Relaxed structures: I4/mmm BaO2(110) on Pnnm CaCl2(100)

6 cells of BaO2(110) on 4 of CaCl2(100), with [1-10] along [01-2]; the film is strained by −0.1% and −2.0% in the plane and +0.9% along its normal. The learned potential PET-MAD placed the film on the substrate, for up to three pairs of terminations. DFT then relaxed up to 6 Å on each side of the interface, with the rest of the substrate held and the rest of the film rigid, and the same atoms of each slab alone.

The interface (42 Ba, 24 Ca, 48 Cl and 84 O atoms), relaxed in r2SCAN+rVV10:
198
Lattice="8.2848 6.4713 0 -8.2848 6.4713 0 0 0 51.2" pbc="T T F"
Cl -0.003 2.683 6.726
Cl -4.146 9.155 6.726
Cl -0.003 9.155 6.726
Cl 4.139 9.155 6.726
Ca -2.074 3.172 8.297
Ca 2.068 3.172 8.297
Ca -2.074 9.644 8.297
Ca 2.068 9.644 8.297
Cl -4.144 4.245 9.811
Cl -0.002 4.245 9.811
Cl 4.141 4.245 9.811
Cl -0.002 10.716 9.811
Cl -6.215 7.404 9.85
Cl -2.073 7.404 9.85
Cl 2.07 7.404 9.85
Cl 6.212 7.404 9.85
Ca -4.145 6.452 11.393
Ca -0.002 6.452 11.393
Ca 4.14 6.452 11.393
Ca -0.002 12.923 11.393
Cl -6.214 5.391 12.819
Cl -2.071 5.391 12.819
Cl 2.071 5.391 12.819
Cl 6.214 5.391 12.819
Cl 0 2.155 13.074
Cl -4.142 8.626 13.074
Cl 0 8.626 13.074
Cl 4.142 8.626 13.074
Ca -2.071 3.236 14.497
Ca 2.071 3.236 14.497
Ca -2.071 9.707 14.497
Ca 2.071 9.707 14.497
Cl -4.142 4.316 15.92
Cl 0 4.316 15.92
Cl 4.142 4.316 15.92
Cl 0 10.787 15.92
Cl -6.214 7.552 16.176
Cl -2.071 7.552 16.176
Cl 2.071 7.552 16.176
Cl 6.214 7.552 16.176
Ca 0 0 17.599
Ca -4.142 6.471 17.599
Ca 0 6.471 17.599
Ca 4.142 6.471 17.599
Cl -6.214 5.391 19.022
Cl -2.071 5.391 19.022
Cl 2.071 5.391 19.022
Cl 6.214 5.391 19.022
Cl 0 2.155 19.278
Cl -4.142 8.626 19.278
Cl 0 8.626 19.278
Cl 4.142 8.626 19.278
Ca -2.016 3.308 20.737
Ca 2.014 3.294 20.732
Ca -2.075 9.642 20.732
Ca 2.069 9.644 20.736
Cl -4.178 4.538 21.867
Cl 4.163 4.47 21.942
Cl -0.016 10.946 21.945
Cl 0.012 4.557 22.047
Cl 6.16 7.795 22.589
Cl -6.183 7.856 22.686
Cl -2.051 7.978 23.029
Cl 2.002 7.951 22.979
Ca -0.013 12.914 23.723
Ca -4.118 6.36 23.795
Ca 4.087 6.377 23.774
Ca -0.073 6.524 24.599
Cl -2.218 4.864 24.867
Cl -6.255 5.296 25.006
Cl 2.174 5.078 25.074
Cl 6.22 5.522 25.167
O -0.196 7.134 26.654
Ba -1.925 9.183 27.935
O 0.496 1.635 28.026
Ba 2.247 3.701 27.994
Ba -2.084 4.848 28.024
O -3.578 6.99 28.039
O -4.482 8.153 27.986
Ba 2.162 8.204 28.005
O -0.349 2.852 28.094
Ba -6.167 5.966 28.106
O 3.701 6.027 28.097
O -0.182 6.875 28.098
Ba 6.267 7.032 28.09
O 4.649 9.151 28.099
O 0.524 10.235 28.146
O -4.533 3.855 28.158
O 4.627 4.868 28.168
O -0.382 11.402 28.171
O 1.653 4.427 30.613
O -1.557 8.613 30.627
Ba 0.05 2.215 30.719
O 2.556 3.256 30.695
O -1.55 4.335 30.718
Ba 4.188 5.443 30.732
O -2.472 5.49 30.727
O 6.722 6.482 30.739
O -6.605 6.577 30.743
O 2.551 7.538 30.696
Ba -4.072 7.603 30.704
O 5.811 7.646 30.743
O 1.658 8.715 30.726
O -2.469 9.775 30.716
Ba -4.092 3.273 30.759
O -5.699 5.407 30.751
Ba 0.039 6.537 30.758
Ba 0.044 10.827 30.752
O 0.5 1.622 33.434
O -0.398 2.795 33.43
Ba 2.122 3.826 33.432
O -4.541 3.874 33.43
Ba -2.021 4.905 33.432
O 4.642 4.857 33.434
O 0.5 5.936 33.434
Ba -6.163 5.983 33.432
O 3.744 6.031 33.43
O -3.643 7.014 33.434
O -0.398 7.109 33.43
Ba 6.264 7.062 33.432
Ba 2.122 8.14 33.432
O -4.541 8.188 33.43
Ba -2.021 9.219 33.432
O 4.642 9.171 33.434
O 0.5 10.25 33.434
O -0.398 11.424 33.43
Ba 0.051 2.208 36.138
O 2.571 3.239 36.139
Ba -4.092 3.287 36.138
O -1.571 4.318 36.139
O 1.673 4.413 36.136
O -5.714 5.396 36.139
Ba 4.193 5.444 36.138
O -2.469 5.492 36.136
Ba 0.051 6.523 36.138
O 6.713 6.475 36.139
O -6.612 6.57 36.136
Ba -4.092 7.601 36.138
O 2.571 7.553 36.139
O 5.815 7.649 36.136
O -1.571 8.632 36.139
O 1.673 8.727 36.136
O -2.47 9.806 36.136
Ba 0.051 10.837 36.138
O 0.5 1.622 38.845
O -0.398 2.795 38.841
Ba 2.122 3.826 38.843
O -4.541 3.874 38.841
Ba -2.021 4.905 38.843
O 4.642 4.857 38.845
O 0.5 5.936 38.845
Ba -6.163 5.983 38.843
O 3.744 6.031 38.841
O -3.643 7.014 38.845
O -0.398 7.109 38.841
Ba 6.264 7.062 38.843
Ba 2.122 8.14 38.843
O -4.541 8.188 38.841
Ba -2.021 9.219 38.843
O 4.642 9.171 38.845
O 0.5 10.25 38.845
O -0.398 11.424 38.841
Ba 0.05 2.204 41.544
Ba -4.092 3.283 41.544
Ba 4.193 5.44 41.544
Ba 0.05 6.519 41.544
Ba -4.092 7.597 41.544
Ba 0.05 10.833 41.544
O 2.579 3.241 41.578
O -1.564 4.319 41.578
O 1.666 4.41 41.575
O -5.706 5.398 41.578
O -2.476 5.488 41.575
O 6.721 6.477 41.578
O -6.618 6.567 41.575
O 2.579 7.555 41.578
O 5.809 7.645 41.575
O -1.564 8.634 41.578
O 1.666 8.724 41.575
O -2.476 9.802 41.575
O 0.507 1.62 44.193
O -0.402 2.788 44.192
Ba 2.123 3.822 44.213
O -4.544 3.866 44.192
Ba -2.02 4.9 44.213
O 4.65 4.856 44.193
O 0.507 5.934 44.193
Ba -6.162 5.979 44.213
O 3.741 6.024 44.192
O -3.635 7.013 44.193
O -0.401 7.102 44.192
Ba 6.265 7.057 44.213
Ba 2.122 8.136 44.213
O -4.544 8.181 44.192
Ba -2.02 9.214 44.213
O 4.65 9.17 44.193
O 0.507 10.248 44.193
O -0.401 11.416 44.192

The strained slab of I4/mmm BaO2(110) alone (42 Ba and 84 O atoms), relaxed in r2SCAN+rVV10:
126
Lattice="8.2848 6.4713 0 -8.2848 6.4713 0 0 0 30.24" pbc="T T F"
O 0.484 1.601 7.059
O -0.426 2.771 7.059
O -4.569 3.849 7.06
Ba 2.1 3.803 7.057
O 4.627 4.837 7.06
Ba -2.042 4.881 7.057
O 0.484 5.915 7.06
Ba -6.185 5.961 7.057
O 3.716 6.006 7.06
O -3.658 6.994 7.06
Ba 6.242 7.039 7.057
O -0.427 7.085 7.059
Ba 2.1 8.118 7.057
O -4.569 8.164 7.059
Ba -2.042 9.196 7.057
O 4.626 9.151 7.059
O 0.484 10.229 7.059
O -0.427 11.399 7.06
Ba 0.028 2.186 9.707
O 2.554 3.222 9.698
Ba -4.114 3.265 9.707
O -1.589 4.301 9.698
O 1.645 4.387 9.7
O -5.731 5.379 9.698
Ba 4.17 5.422 9.707
O -2.498 5.466 9.7
O -6.64 6.545 9.7
Ba 0.028 6.5 9.707
O 6.696 6.458 9.699
O 2.554 7.537 9.699
Ba -4.114 7.579 9.707
O 5.787 7.623 9.7
O -1.589 8.615 9.698
O 1.644 8.702 9.7
O -2.498 9.78 9.7
Ba 0.028 10.815 9.707
O 0.475 1.602 12.417
O -0.423 2.776 12.413
Ba 2.097 3.807 12.415
O -4.566 3.854 12.413
O 4.617 4.838 12.417
Ba -2.046 4.886 12.415
O 0.475 5.916 12.417
Ba -6.188 5.964 12.415
O 3.719 6.011 12.413
O -3.668 6.995 12.417
Ba 6.239 7.043 12.415
O -0.423 7.09 12.413
Ba 2.097 8.121 12.415
O -4.566 8.169 12.413
Ba -2.046 9.2 12.415
O 4.617 9.152 12.417
O 0.475 10.231 12.417
O -0.423 11.404 12.413
Ba 0.026 2.189 15.12
O 2.546 3.22 15.122
Ba -4.117 3.268 15.12
O -1.596 4.299 15.122
O 1.648 4.394 15.119
O -5.739 5.377 15.122
Ba 4.168 5.425 15.12
O -2.495 5.472 15.119
Ba 0.026 6.503 15.12
O 6.688 6.456 15.122
O -6.637 6.551 15.119
O 2.546 7.534 15.122
Ba -4.117 7.582 15.12
O 5.79 7.629 15.119
O -1.596 8.613 15.122
O 1.648 8.708 15.119
O -2.495 9.786 15.119
Ba 0.026 10.818 15.12
O 0.475 1.602 17.827
O -0.423 2.776 17.824
Ba 2.097 3.807 17.826
O -4.566 3.854 17.824
O 4.617 4.838 17.827
Ba -2.046 4.886 17.826
O 0.475 5.916 17.827
Ba -6.188 5.964 17.826
O 3.719 6.011 17.824
O -3.668 6.995 17.827
Ba 6.239 7.043 17.826
O -0.423 7.09 17.824
Ba 2.097 8.121 17.826
O -4.566 8.169 17.824
Ba -2.046 9.2 17.826
O 4.617 9.152 17.827
O 0.475 10.231 17.827
O -0.423 11.404 17.824
Ba 0.025 2.185 20.527
Ba -4.117 3.264 20.527
Ba 4.168 5.421 20.527
Ba 0.025 6.499 20.527
Ba -4.117 7.578 20.527
Ba 0.025 10.813 20.527
O 2.554 3.222 20.561
O -1.589 4.3 20.561
O 1.641 4.39 20.557
O -5.731 5.379 20.561
O -2.501 5.469 20.557
O -6.643 6.547 20.557
O 6.696 6.457 20.561
O 2.554 7.536 20.561
O 5.784 7.626 20.557
O -1.589 8.614 20.561
O 1.641 8.704 20.557
O -2.501 9.783 20.557
O 0.482 1.601 23.176
O -0.426 2.769 23.175
O -4.569 3.847 23.175
Ba 2.097 3.802 23.196
O 4.625 4.836 23.176
Ba -2.045 4.881 23.196
O 0.482 5.915 23.176
Ba -6.187 5.959 23.196
O 3.716 6.004 23.175
O -3.66 6.993 23.176
Ba 6.24 7.038 23.196
O -0.426 7.083 23.175
Ba 2.098 8.117 23.196
O -4.569 8.161 23.175
Ba -2.045 9.195 23.196
O 4.625 9.15 23.176
O 0.482 10.229 23.176
O -0.427 11.397 23.175
